Relaxed crystal structures

Li5NbO5 (C2/m), relaxed in r2SCAN:
{"group": "C2/m", "cell": {"a": 9.863, "b": 8.721, "c": 5.102, "beta": 101.4}, "sites": [["Nb", "4g", 0, 0.1835, 0], ["O", "4i", 0.1122, 0, 0.8754], ["O", "8j", 0.1094, 0.3359, 0.8612], ["O", "8j", 0.1263, 0.1716, 0.3501], ["Li", "2b", 0, 0.5, 0], ["Li", "2c", 0, 0, 0.5], ["Li", "4h", 0, 0.2982, 0.5], ["Li", "4i", 0.2505, 0, 0.2016], ["Li", "8j", 0.2715, 0.3112, 0.2772]]}

Li5NbO5 (P-1), relaxed in r2SCAN:
{"group": "P-1", "cell": {"a": 6.639, "b": 6.529, "c": 5.103, "alpha": 97.79, "beta": 99.18, "gamma": 82.93}, "sites": [["Nb", "2i", 0.8156, 0.1829, -0.0063], ["O", "2i", 0.1087, 0.1156, 0.8752], ["O", "2i", 0.7685, 0.4443, 0.847], ["O", "2i", 0.4461, 0.7778, 0.8743], ["O", "2i", 0.9491, 0.2991, 0.3449], ["O", "2i", 0.2969, 0.96, 0.3545], ["Li", "1e", 0.5, 0.5, 0], ["Li", "1b", 0, 0, 0.5], ["Li", "2i", 0.6982, 0.2951, 0.4894], ["Li", "2i", 0.2501, 0.2507, 0.2014], ["Li", "2i", 0.9643, 0.5865, 0.2837], ["Li", "2i", 0.579, 0.9571, 0.2721]]}

Li3LuO3 (R-3), relaxed in r2SCAN:
{"group": "R-3", "cell": {"a": 5.693, "c": 15.634}, "sites": [["Li", "18f", 0.0216, 0.2974, 0.1235], ["Lu", "6c", 0, 0, 0.3311], ["O", "18f", 0.0041, 0.3755, 0.9147]]}
